Relaxed crystal structures

Y3SbO7 (Cmcm), relaxed in HSE06:
{"group": "Cmcm", "cell": {"a": 7.41, "b": 10.471, "c": 7.443}, "sites": [["Y", "4a", 0, 0, 0], ["Y", "8g", 0.2344, 0.2654, 0.25], ["Sb", "4b", 0, 0.5, 0], ["O", "4c", 0, 0.1378, 0.25], ["O", "4c", 0, 0.4327, 0.25], ["O", "4c", 0, 0.8703, 0.25], ["O", "16h", 0.1955, 0.3756, 0.5296]]}

Y3TaO7 (C2221), relaxed in HSE06:
{"group": "C222_1", "cell": {"a": 7.515, "b": 10.475, "c": 7.413}, "sites": [["Y", "4a", -0.0355, 0, 0], ["Y", "8c", 0.233, 0.2671, 0.2583], ["Ta", "4a", 0.4982, 0, 0], ["O", "4b", 0, 0.1401, 0.25], ["O", "4b", 0, 0.4331, 0.25], ["O", "4b", 0, 0.8715, 0.25], ["O", "8c", 0.178, 0.3712, 0.543], ["O", "8c", 0.205, 0.3773, 0.9762]]}

BaTe3O7 (P21/c), relaxed in HSE06:
{"group": "P2_1/c", "cell": {"a": 10.328, "b": 5.311, "c": 15.784, "beta": 120.55}, "sites": [["Ba", "4e", 0.0802, 0.2381, 0.3941], ["Te", "4e", 0.2363, 0.2327, 0.2079], ["Te", "4e", 0.3092, 0.7458, 0.1053], ["Te", "4e", 0.4251, 0.6848, 0.9063], ["O", "4e", 0.0676, 0.2086, 0.7149], ["O", "4e", 0.1595, 0.5298, 0.0985], ["O", "4e", 0.1589, 0.0344, 0.0908], ["O", "4e", 0.2413, 0.726, 0.4734], ["O", "4e", 0.2624, 0.6153, 0.7709], ["O", "4e", 0.3967, 0.1466, 0.4372], ["O", "4e", 0.4197, 0.1039, 0.6204]]}

Bi3MoO7 (C2), relaxed in HSE06:
{"group": "C2", "cell": {"a": 7.776, "b": 11.074, "c": 7.591, "beta": 91.22}, "sites": [["Bi", "4c", 0.0526, 0, 0.2485], ["Bi", "4c", 0.2292, 0.2655, 0.026], ["Bi", "4c", 0.2416, 0.7468, 0.4915], ["Mo", "4c", 0.0055, 0.4941, 0.2508], ["O", "2a", 0, 0.1581, 0], ["O", "2a", 0, 0.4209, 0], ["O", "2a", 0, 0.8965, 0], ["O", "2b", 0, 0.1676, 0.5], ["O", "2b", 0, 0.5236, 0.5], ["O", "2b", 0, 0.8802, 0.5], ["O", "4c", 0.1505, 0.6074, 0.1963], ["O", "4c", 0.164, 0.3561, 0.289], ["O", "4c", 0.2026, 0.6084, 0.7812], ["O", "4c", 0.2098, 0.3778, 0.7224]]}

In3WO7 (Cmcm), relaxed in HSE06:
{"group": "Cmcm", "cell": {"a": 10.33, "b": 7.394, "c": 7.289}, "sites": [["In", "4c", 0, 0.4522, 0.25], ["In", "8d", 0.25, 0.25, 0], ["W", "4c", 0, 0.99, 0.25], ["O", "4a", 0, 0, 0], ["O", "8e", 0.3636, 0, 0], ["O", "8g", 0.1262, 0.2013, 0.25], ["O", "8g", 0.1383, 0.8251, 0.25]]}
